Relaxed structures: I-42d CuBS2(101) on Pnma CaTiO3(100)

3 cells of CuBS2(101) on 2 of CaTiO3(100), with [1-3-1] along [01-1]; the film is strained by +4.2% and +2.1% in the plane and −2.1% along its normal. The learned potential PET-MAD placed the film on the substrate, for up to three pairs of terminations. DFT then relaxed up to 6 Å on each side of the interface, with the rest of the substrate held and the rest of the film rigid, and the same atoms of each slab alone.

The interface (30 B, 28 Ca, 30 Cu, 84 O, 60 S and 28 Ti atoms), relaxed in r2SCAN+rVV10:
260
Lattice="5.3625 7.62 0 -5.3625 7.62 0 0 0 53.76" pbc="T T F"
O -1.704 3.716 7.017
O -1.703 7.718 7.021
O 3.659 7.718 7.021
O -1.704 11.336 7.017
O 0.365 1.906 7.673
O 0.365 9.526 7.673
Ca -2.67 5.717 7.777
Ca 2.693 5.717 7.777
O -0.069 5.716 7.898
O -0.069 13.336 7.898
Ti -0.23 3.736 7.968
Ti -0.229 7.697 7.97
Ti 5.133 7.697 7.97
Ti -0.23 11.356 7.968
Ca -2.773 9.528 8.093
Ca 2.589 9.528 8.093
O 1.648 4.032 9.039
O -3.715 7.401 9.039
O 1.648 7.401 9.039
O 1.648 11.651 9.039
O -1.033 3.547 9.592
O -1.035 7.884 9.592
O 4.328 7.884 9.592
O -1.033 11.167 9.592
Ca 0.031 5.715 10.425
Ca 0.031 13.335 10.425
Ti 2.605 3.816 10.629
Ti -2.758 7.617 10.629
Ti 2.604 7.617 10.629
O -3.072 9.526 10.568
O 2.291 9.526 10.568
Ti 2.605 11.436 10.629
O -2.286 5.715 10.726
O 3.076 5.715 10.726
Ca -0.086 1.905 10.953
Ca -0.086 9.525 10.953
O 1.119 4.124 11.796
O -4.244 7.306 11.796
O 1.119 7.306 11.796
O 1.119 11.743 11.796
O -1.559 3.506 12.24
O -1.559 7.924 12.24
O 3.803 7.924 12.24
O -1.559 11.126 12.24
Ca -2.725 5.715 13.158
Ca 2.637 5.715 13.158
O 0.408 1.905 13.284
O 0.408 9.525 13.284
Ti 0 0 13.383
Ti 0 3.81 13.383
Ti 0 7.62 13.383
Ti 0 11.43 13.383
O -0.408 5.715 13.482
O -0.408 13.335 13.482
Ca -2.637 9.525 13.608
Ca 2.725 9.525 13.608
O 1.559 4.114 14.525
O -3.803 7.316 14.525
O 1.559 7.316 14.525
O 1.559 11.734 14.525
O -1.122 3.506 14.962
O -1.122 7.924 14.962
O 4.24 7.924 14.962
O -1.122 11.126 14.962
Ca 0.044 5.715 15.88
Ca 0.044 13.335 15.88
O -3.089 9.525 16.006
O 2.273 9.525 16.006
Ti -2.681 3.81 16.105
Ti 2.681 3.81 16.105
Ti -2.681 7.62 16.105
Ti 2.681 7.62 16.105
O -2.273 5.715 16.204
O 3.089 5.715 16.204
Ca -0.044 1.905 16.33
Ca -0.044 9.525 16.33
O 1.122 4.114 17.247
O -4.241 7.316 17.247
O 1.122 7.316 17.247
O 1.122 11.734 17.247
O -1.559 3.506 17.684
O -1.559 7.924 17.684
O 3.803 7.924 17.684
O -1.559 11.126 17.684
Ca -2.725 5.715 18.602
Ca 2.637 5.715 18.602
O 0.408 1.905 18.728
O 0.408 9.525 18.728
Ti 0 0 18.827
Ti 0 3.81 18.827
Ti 0 7.62 18.827
Ti 0 11.43 18.827
O -0.408 5.715 18.926
O -0.408 13.335 18.926
Ca -2.637 9.525 19.052
Ca 2.725 9.525 19.052
O -3.811 7.334 19.948
O 1.578 7.303 19.932
O 1.561 11.733 19.949
O 1.541 4.119 19.973
O -1.14 3.528 20.414
O -1.107 7.91 20.441
O 4.21 7.905 20.416
O -1.109 11.167 20.451
Ca 0.003 5.715 21.255
Ca 0.029 13.309 21.315
O -3.053 9.546 21.388
O 2.261 9.52 21.403
Ti 2.633 7.598 21.532
Ca 0.011 1.902 21.605
Ti -2.612 7.627 21.58
Ti -2.617 11.405 21.583
Ti 2.628 11.394 21.552
O -2.33 5.702 21.688
O 3.05 5.746 21.721
Ca -0.06 9.546 21.862
O -4.338 7.393 22.534
O 0.928 7.447 22.487
O 1.039 4.168 22.629
O 1.026 11.616 22.597
O -1.652 3.44 23.215
O 3.747 7.996 23.221
O -1.746 11.133 23.227
O -1.795 7.885 23.252
O 0.516 1.92 23.971
Ti -0.007 3.815 24.028
Ti -5.345 7.639 23.995
Ca -2.748 5.7 24.104
O -0.253 13.406 24.069
Ca 2.783 5.533 24.226
Ti 0.138 7.463 24.219
O -0.509 5.681 24.255
O 0.114 9.506 24.307
Ti 0.162 11.453 24.362
Ca -2.609 9.522 24.688
Ca 2.538 9.463 24.662
O 1.698 7.316 24.93
O 1.697 11.5 25.136
O 1.213 4.098 25.527
O -4.049 7.435 25.605
S -0.993 12.42 26.453
S -0.762 2.541 26.649
B 0.884 3.699 26.81
S -0.61 7.814 26.781
B -4.05 6.989 26.862
S -2.746 5.589 27.262
S 2.526 7.979 27.455
S -2.94 10.23 27.488
B 0.807 8.722 27.62
B -1.139 6.372 27.95
B -1.421 11.32 27.868
B 4.119 8.966 28.027
S 0.34 5.088 28.216
S -5.119 7.604 28.3
S 0.378 10.34 28.297
Cu 2.145 11.618 28.878
Cu 2.098 6.288 28.953
Cu -3.305 8.74 29.096
S -1.667 12.399 29.511
S -1.641 2.358 29.602
S -1.588 7.373 29.594
Cu 0.085 8.923 30.029
Cu 0.022 3.824 30.096
Cu -0.006 13.877 30.12
S 1.779 2.546 30.836
S -3.545 5.105 30.823
S 1.824 7.623 30.814
B -2.08 11.436 31.138
B -2.039 6.367 31.171
B 3.309 8.919 31.162
S -0.417 5.38 31.691
S 4.946 7.92 31.691
S -0.417 10.46 31.691
B 1.245 6.354 32.213
B -4.118 8.894 32.213
B 1.245 11.433 32.213
S 2.744 5.083 32.542
S -2.618 7.623 32.542
S 2.744 10.163 32.542
Cu -0.815 3.761 33.248
Cu -0.815 8.841 33.248
Cu -0.815 13.921 33.248
S 0.848 2.284 33.819
S 0.848 7.364 33.819
S 0.848 12.444 33.819
Cu 2.494 3.772 34.393
Cu -2.869 6.312 34.393
Cu 2.494 8.851 34.393
S -1.066 5.086 35.088
S 4.296 7.626 35.088
S -1.066 10.166 35.088
B 0.438 1.272 35.422
B 0.438 6.352 35.422
B 0.438 11.432 35.422
S 2.088 5.38 35.953
S -3.275 7.92 35.953
S 2.088 10.46 35.953
B -1.613 3.814 36.475
B 3.749 6.354 36.475
B -1.613 8.893 36.475
S -0.114 2.543 36.804
S -0.114 7.623 36.804
S -0.114 12.703 36.804
Cu 1.69 3.761 37.51
Cu -3.673 6.301 37.51
Cu 1.689 8.841 37.51
S -2.01 4.824 38.081
S 3.353 7.364 38.081
S -2.01 9.904 38.081
Cu -0.364 1.232 38.655
Cu -0.364 6.311 38.655
Cu -0.364 11.391 38.655
S 1.438 5.086 39.35
S -3.924 7.626 39.35
S 1.438 10.166 39.35
B -2.42 3.812 39.683
B 2.943 6.352 39.683
B -2.42 8.892 39.683
S -0.77 2.84 40.214
S -0.77 7.92 40.214
S -0.77 13 40.214
B 0.891 3.813 40.737
B -4.471 6.354 40.737
B 0.891 8.894 40.737
S -2.972 5.083 41.066
S 2.391 7.623 41.066
S -2.972 10.163 41.066
Cu -1.169 6.301 41.772
Cu 4.194 8.841 41.772
Cu -1.169 11.381 41.772
S 0.457 4.814 42.34
S -4.906 7.354 42.34
S 0.457 9.894 42.34
Cu 2.066 6.324 42.907
Cu -3.297 8.865 42.907
Cu 2.066 11.405 42.907
S -1.498 2.554 43.597
S -1.498 7.634 43.597
S -1.498 12.714 43.597
B 0.009 3.8 43.936
B 0.009 8.88 43.936
B 0.009 13.96 43.936
S 1.642 2.826 44.482
S -3.72 5.366 44.482
S 1.642 7.905 44.482
B -2.082 6.41 45.025
B 3.281 8.95 45.025
B -2.082 11.489 45.025
S -0.523 5.148 45.299
S 4.839 7.688 45.299
S -0.523 10.228 45.299
Cu 1.488 6.074 45.742
Cu -3.875 8.614 45.742
Cu 1.488 11.153 45.742
Cu -1.422 3.736 46.582
Cu 3.94 6.276 46.582
Cu -1.422 8.816 46.582
S 2.808 4.525 46.749
S -2.555 7.065 46.749
S 2.808 9.605 46.749

The strained slab of I-42d CuBS2(101) alone (30 B, 30 Cu and 60 S atoms), relaxed in r2SCAN+rVV10:
120
Lattice="5.3625 7.62 0 -5.3625 7.62 0 0 0 33.6" pbc="T T F"
S -0.58 2.569 6.765
S -0.579 7.648 6.766
S -0.58 12.729 6.765
S -2.848 5.427 7.379
S 2.515 7.966 7.379
S -2.848 10.507 7.38
B 0.753 3.549 7.616
B 0.754 8.629 7.616
B 0.753 13.709 7.616
B -1.301 6.428 8.028
B 4.061 8.968 8.027
B -1.301 11.509 8.027
S 0.36 5.168 8.38
S -5.003 7.708 8.38
S 0.36 10.248 8.38
Cu 2.144 6.393 9.013
Cu -3.218 8.933 9.013
Cu 2.144 11.473 9.012
S -1.638 7.392 9.659
S 3.724 9.932 9.658
S -1.638 12.472 9.658
Cu 0.049 3.808 10.146
Cu 0.05 8.888 10.146
Cu 0.05 13.968 10.146
S -3.542 5.096 10.901
S 1.821 7.636 10.901
S -3.542 10.177 10.901
B -2.062 6.375 11.242
B 3.301 8.915 11.241
B -2.062 11.455 11.241
S -0.411 5.39 11.771
S 4.952 7.93 11.771
S -0.411 10.47 11.771
B 1.251 6.363 12.294
B -4.111 8.903 12.294
B 1.251 11.443 12.294
S 2.75 5.092 12.623
S -2.612 7.632 12.623
S 2.75 10.172 12.623
Cu -0.809 3.771 13.329
Cu -0.809 8.851 13.329
Cu -0.809 13.931 13.329
S 0.854 2.293 13.9
S 0.854 7.373 13.9
S 0.854 12.453 13.9
Cu 2.5 3.781 14.473
Cu -2.862 6.321 14.473
Cu 2.5 8.861 14.473
S -1.06 5.096 15.169
S 4.303 7.636 15.169
S -1.06 10.176 15.169
B 0.444 1.282 15.502
B 0.444 6.362 15.502
B 0.444 11.442 15.502
S 2.094 5.39 16.033
S -3.269 7.93 16.033
S 2.094 10.47 16.033
B -1.607 3.823 16.555
B 3.756 6.363 16.555
B -1.607 8.903 16.555
S -0.108 2.552 16.885
S -0.108 7.632 16.885
S -0.108 12.712 16.885
Cu 1.696 3.771 17.591
Cu -3.667 6.311 17.591
Cu 1.696 8.851 17.591
S -2.004 4.833 18.162
S 3.359 7.373 18.162
S -2.004 9.913 18.162
Cu -0.358 1.241 18.735
Cu -0.358 6.321 18.735
Cu -0.358 11.401 18.735
S 1.444 5.096 19.431
S -3.918 7.636 19.431
S 1.444 10.176 19.431
B -2.414 3.822 19.764
B 2.949 6.362 19.764
B -2.414 8.902 19.764
S -0.764 2.85 20.295
S -0.764 7.93 20.295
S -0.764 13.01 20.295
B 0.898 3.823 20.817
B -4.465 6.363 20.817
B 0.898 8.903 20.817
S -2.966 5.092 21.147
S 2.397 7.632 21.147
S -2.966 10.172 21.147
Cu -1.162 6.311 21.852
Cu 4.2 8.851 21.852
Cu -1.162 11.391 21.852
S 0.463 4.823 22.421
S -4.9 7.363 22.421
S 0.463 9.903 22.421
Cu 2.072 6.334 22.988
Cu -3.291 8.874 22.988
Cu 2.072 11.414 22.988
S -1.491 2.564 23.678
S -1.491 7.644 23.678
S -1.491 12.724 23.678
B 0.015 3.809 24.017
B 0.015 8.889 24.017
B 0.015 13.969 24.017
S 1.648 2.835 24.563
S -3.714 5.375 24.563
S 1.648 7.915 24.563
B -2.076 6.419 25.106
B 3.287 8.959 25.106
B -2.076 11.499 25.106
S -0.517 5.158 25.38
S 4.846 7.698 25.38
S -0.517 10.238 25.38
Cu 1.494 6.083 25.823
Cu -3.869 8.623 25.823
Cu 1.494 11.163 25.823
Cu -1.416 3.746 26.663
Cu 3.946 6.286 26.663
Cu -1.416 8.826 26.663
S 2.814 4.534 26.83
S -2.549 7.074 26.83
S 2.814 9.614 26.83

The interface (30 B, 28 Ca, 30 Cu, 84 O, 60 S and 28 Ti atoms), relaxed in r2SCAN+rVV10:
260
Lattice="5.3625 7.62 0 -5.3625 7.62 0 0 0 53.76" pbc="T T F"
O -1.704 3.716 7.032
O -1.703 7.718 7.036
O 3.659 7.718 7.036
O -1.704 11.336 7.032
O 0.365 1.906 7.688
O 0.365 9.526 7.688
Ca -2.67 5.717 7.792
Ca 2.693 5.717 7.792
O -0.069 5.716 7.913
O -0.069 13.336 7.913
Ti -0.23 3.736 7.983
Ti -0.229 7.697 7.985
Ti 5.133 7.697 7.985
Ti -0.23 11.356 7.983
Ca -2.773 9.528 8.108
Ca 2.589 9.528 8.108
O 1.648 4.032 9.054
O -3.715 7.401 9.054
O 1.648 7.401 9.054
O 1.648 11.651 9.054
O -1.033 3.547 9.607
O -1.035 7.884 9.607
O 4.328 7.884 9.607
O -1.033 11.167 9.607
Ca 0.031 5.715 10.44
Ca 0.031 13.335 10.44
Ti 2.605 3.816 10.644
Ti -2.758 7.617 10.644
Ti 2.604 7.617 10.644
O -3.072 9.526 10.583
O 2.291 9.526 10.583
Ti 2.605 11.436 10.644
O -2.286 5.715 10.74
O 3.076 5.715 10.74
Ca -0.086 1.905 10.967
Ca -0.086 9.525 10.967
O 1.119 4.124 11.81
O -4.244 7.306 11.811
O 1.119 7.306 11.811
O 1.119 11.743 11.81
O -1.559 3.506 12.255
O -1.559 7.924 12.255
O 3.803 7.924 12.255
O -1.559 11.126 12.255
Ca -2.725 5.715 13.173
Ca 2.637 5.715 13.173
O 0.408 1.905 13.299
O 0.408 9.525 13.299
Ti 0 0 13.398
Ti 0 3.81 13.398
Ti 0 7.62 13.398
Ti 0 11.43 13.398
O -0.408 5.715 13.497
O -0.408 13.335 13.497
Ca -2.637 9.525 13.623
Ca 2.725 9.525 13.623
O 1.559 4.114 14.54
O -3.803 7.316 14.54
O 1.559 7.316 14.54
O 1.559 11.734 14.54
O -1.122 3.506 14.977
O -1.122 7.924 14.977
O 4.24 7.924 14.977
O -1.122 11.126 14.977
Ca 0.044 5.715 15.895
Ca 0.044 13.335 15.895
O -3.089 9.525 16.021
O 2.273 9.525 16.021
Ti -2.681 3.81 16.12
Ti 2.681 3.81 16.12
Ti -2.681 7.62 16.12
Ti 2.681 7.62 16.12
O -2.273 5.715 16.219
O 3.089 5.715 16.219
Ca -0.044 1.905 16.345
Ca -0.044 9.525 16.345
O 1.122 4.114 17.262
O -4.241 7.316 17.262
O 1.122 7.316 17.262
O 1.122 11.734 17.262
O -1.559 3.506 17.699
O -1.559 7.924 17.699
O 3.803 7.924 17.699
O -1.559 11.126 17.699
Ca -2.725 5.715 18.617
Ca 2.637 5.715 18.617
O 0.408 1.905 18.743
O 0.408 9.525 18.743
Ti 0 0 18.842
Ti 0 3.81 18.842
Ti 0 7.62 18.842
Ti 0 11.43 18.842
O -0.408 5.715 18.941
O -0.408 13.335 18.941
Ca -2.637 9.525 19.067
Ca 2.725 9.525 19.067
O -3.797 7.352 19.932
O 1.54 4.08 19.954
O 1.527 7.304 19.989
O 1.539 11.75 19.979
O -1.161 3.517 20.434
O 4.204 7.918 20.443
O -1.107 7.904 20.456
O -1.111 11.148 20.457
Ca 0.039 5.766 21.276
Ca 0.026 13.275 21.308
O -3.027 9.528 21.43
O 2.228 9.521 21.429
Ca 0.072 1.927 21.559
Ti -2.618 7.62 21.577
Ti 2.684 7.649 21.599
Ti -2.619 11.429 21.591
Ti 2.691 11.4 21.597
O -2.339 5.711 21.693
O 3.015 5.726 21.672
Ca -0.097 9.508 21.888
O 0.999 4.115 22.541
O -4.364 7.399 22.459
O 0.989 11.562 22.634
O 0.974 7.414 22.704
O -1.712 7.886 23.243
O -1.732 11.119 23.224
O -1.759 3.565 23.257
O 3.552 7.924 23.265
O 0.23 1.902 23.928
O -0.465 13.353 23.942
Ti -5.34 7.592 23.961
Ti 0.073 3.8 24.07
Ca 2.627 5.669 24.129
Ca -2.654 5.785 24.157
Ti 0.087 11.581 24.242
O -0.399 5.685 24.379
Ti 0.105 7.496 24.353
O 0.113 9.569 24.461
Ca -2.845 9.483 24.558
Ca 2.52 9.56 24.596
O 1.532 3.887 25.178
O -4.014 7.421 25.169
O 1.527 11.79 25.289
O 1.601 7.431 25.357
Cu -0.231 9.471 26.455
Cu 0.243 14.328 26.585
Cu 0.343 4.054 26.678
S -1.471 7.685 26.757
S -1.333 12.864 26.782
S -1.41 2.761 26.852
Cu 2.332 6.83 27.182
Cu 2.205 11.907 27.254
Cu -2.869 9.171 27.779
S 0.443 10.698 28.136
S 0.526 5.664 28.163
S -4.875 8.204 28.209
B -1.02 6.876 28.441
B -1.05 1.877 28.486
B -1.028 12.047 28.457
S -2.725 5.842 28.868
S 2.657 8.411 28.867
S -2.697 11.029 28.93
B 1.017 4.354 29.528
B -4.332 6.855 29.515
B 1.032 9.379 29.482
S -0.48 8.127 29.848
S -0.479 3.095 29.898
S -0.472 13.241 29.878
Cu -2.285 4.339 30.512
Cu 3.098 6.888 30.503
Cu -2.259 9.416 30.492
S 1.509 5.347 31.116
S -3.846 7.863 31.106
S 1.497 10.398 31.083
Cu -0.118 1.742 31.677
Cu -0.118 6.822 31.677
Cu -0.118 11.902 31.677
S -1.921 5.597 32.373
S 3.442 8.137 32.373
S -1.921 10.677 32.373
B 1.938 4.323 32.706
B -3.425 6.863 32.706
B 1.938 9.403 32.706
S 0.288 3.351 33.237
S 0.288 8.431 33.237
S 0.288 13.511 33.237
B -1.374 4.324 33.759
B 3.989 6.864 33.759
B -1.374 9.404 33.759
S 2.49 5.594 34.089
S -2.873 8.134 34.089
S 2.49 10.674 34.089
Cu 0.686 1.732 34.794
Cu 0.686 6.812 34.794
Cu 0.686 11.892 34.794
S -0.977 5.335 35.365
S 4.386 7.875 35.365
S -0.977 10.415 35.365
Cu 2.74 4.282 35.939
Cu -2.623 6.822 35.939
Cu 2.74 9.362 35.939
S 0.937 3.057 36.635
S 0.937 8.137 36.635
S 0.937 13.217 36.635
B -0.567 4.323 36.968
B 4.796 6.863 36.968
B -0.567 9.403 36.968
S -2.216 3.351 37.499
S 3.146 5.891 37.499
S -2.216 8.431 37.499
B 1.484 6.864 38.021
B -3.878 9.404 38.021
B 1.484 11.944 38.021
S -0.015 0.514 38.35
S -0.015 5.594 38.35
S -0.015 10.674 38.35
Cu -1.818 6.812 39.056
Cu 3.544 9.352 39.056
Cu -1.818 11.892 39.056
S 1.881 2.795 39.627
S -3.481 5.335 39.627
S 1.881 7.875 39.627
Cu 0.235 4.282 40.201
Cu 0.235 9.362 40.201
Cu 0.235 14.442 40.201
S -1.567 3.057 40.896
S 3.796 5.597 40.896
S -1.567 8.137 40.896
B 2.291 6.863 41.23
B -3.071 9.403 41.23
B 2.291 11.943 41.23
S 0.642 5.891 41.761
S -4.721 8.431 41.761
S 0.642 10.971 41.761
B -1.016 1.793 42.275
B -1.016 6.873 42.275
B -1.016 11.953 42.275
S -2.493 5.6 42.61
S 2.87 8.14 42.61
S -2.493 10.68 42.61
Cu 1.097 4.284 43.369
Cu -4.266 6.824 43.369
Cu 1.097 9.364 43.369
S -0.596 2.804 43.864
S -0.596 7.884 43.864
S -0.596 12.964 43.864
Cu -2.162 4.355 44.489
Cu 3.201 6.895 44.489
Cu -2.162 9.435 44.489
S 1.414 5.67 45.148
S -3.948 8.21 45.148
S 1.414 10.75 45.148
B -0.255 1.845 45.492
B -0.255 6.925 45.492
B -0.255 12.005 45.492
B 1.801 4.053 45.917
B -3.561 6.593 45.917
B 1.801 9.133 45.917
S -1.804 5.921 46.152
S 3.559 8.461 46.152
S -1.804 11.001 46.152
S 0.447 3.078 46.753
S 0.447 8.158 46.753
S 0.447 13.238 46.753

The strained slab of I-42d CuBS2(101) alone (30 B, 30 Cu and 60 S atoms), relaxed in r2SCAN+rVV10:
120
Lattice="5.3625 7.62 0 -5.3625 7.62 0 0 0 33.6" pbc="T T F"
S -1.528 2.525 6.772
S -1.528 7.605 6.772
S -1.528 12.685 6.772
Cu -0.404 4.286 6.915
Cu -0.404 9.366 6.915
Cu -0.404 14.446 6.915
Cu -2.863 4.096 7.767
Cu 2.5 6.636 7.767
Cu -2.862 9.176 7.767
S 0.492 5.687 8.214
S -4.87 8.227 8.215
S 0.492 10.767 8.215
B -1.052 1.882 8.494
B -1.052 6.962 8.495
B -1.052 12.042 8.494
S -2.698 5.911 9.024
S 2.664 8.451 9.024
S -2.698 10.991 9.024
B 1.03 4.335 9.58
B -4.333 6.875 9.581
B 1.03 9.415 9.58
S -0.47 3.091 9.931
S -0.47 8.172 9.931
S -0.47 13.252 9.931
Cu -2.268 4.333 10.594
Cu 3.094 6.873 10.594
Cu -2.268 9.413 10.594
S 1.488 5.355 11.177
S -3.874 7.896 11.177
S 1.488 10.435 11.177
Cu -0.133 1.767 11.752
Cu -0.133 6.847 11.752
Cu -0.133 11.927 11.752
S -1.936 5.622 12.448
S 3.427 8.162 12.448
S -1.936 10.702 12.448
B 1.922 4.348 12.781
B -3.44 6.888 12.781
B 1.922 9.428 12.781
S 0.273 3.376 13.312
S 0.273 8.456 13.312
S 0.273 13.536 13.312
B -1.389 4.349 13.835
B 3.974 6.889 13.835
B -1.389 9.429 13.835
S 2.474 5.619 14.164
S -2.888 8.158 14.164
S 2.474 10.698 14.164
Cu 0.671 1.757 14.87
Cu 0.671 6.837 14.87
Cu 0.671 11.917 14.87
S -0.992 5.359 15.441
S 4.37 7.899 15.441
S -0.992 10.439 15.441
Cu 2.725 4.307 16.014
Cu -2.638 6.847 16.014
Cu 2.725 9.387 16.014
S 0.922 3.082 16.71
S 0.922 8.162 16.71
S 0.922 13.242 16.71
B -0.582 4.348 17.043
B 4.78 6.888 17.043
B -0.582 9.428 17.043
S -2.232 3.376 17.574
S 3.131 5.916 17.574
S -2.232 8.456 17.574
B 1.469 6.889 18.096
B -3.893 9.429 18.096
B 1.469 11.969 18.096
S -0.03 0.539 18.426
S -0.03 5.619 18.426
S -0.03 10.698 18.426
Cu -1.833 6.837 19.131
Cu 3.529 9.377 19.131
Cu -1.833 11.917 19.131
S 1.866 2.819 19.702
S -3.497 5.359 19.702
S 1.866 7.899 19.702
Cu 0.22 4.307 20.276
Cu 0.22 9.387 20.276
Cu 0.22 14.467 20.276
S -1.582 3.082 20.972
S 3.78 5.622 20.972
S -1.582 8.162 20.972
B 2.276 6.888 21.305
B -3.087 9.428 21.305
B 2.276 11.968 21.305
S 0.626 5.916 21.836
S -4.736 8.456 21.836
S 0.626 10.996 21.836
B -1.031 1.818 22.35
B -1.031 6.898 22.35
B -1.031 11.978 22.35
S -2.508 5.624 22.685
S 2.854 8.164 22.685
S -2.508 10.704 22.685
Cu 1.082 4.309 23.445
Cu -4.281 6.849 23.445
Cu 1.082 9.389 23.445
S -0.611 2.829 23.94
S -0.611 7.909 23.94
S -0.611 12.989 23.94
Cu -2.177 4.38 24.564
Cu 3.186 6.919 24.564
Cu -2.177 9.459 24.564
S 1.399 5.695 25.223
S -3.964 8.235 25.223
S 1.399 10.775 25.223
B -0.271 1.87 25.567
B -0.271 6.95 25.567
B -0.271 12.03 25.567
B 1.786 4.078 25.993
B -3.577 6.618 25.993
B 1.786 9.158 25.993
S -1.819 5.946 26.228
S 3.543 8.486 26.228
S -1.819 11.025 26.228
S 0.432 3.103 26.828
S 0.432 8.183 26.828
S 0.432 13.263 26.828
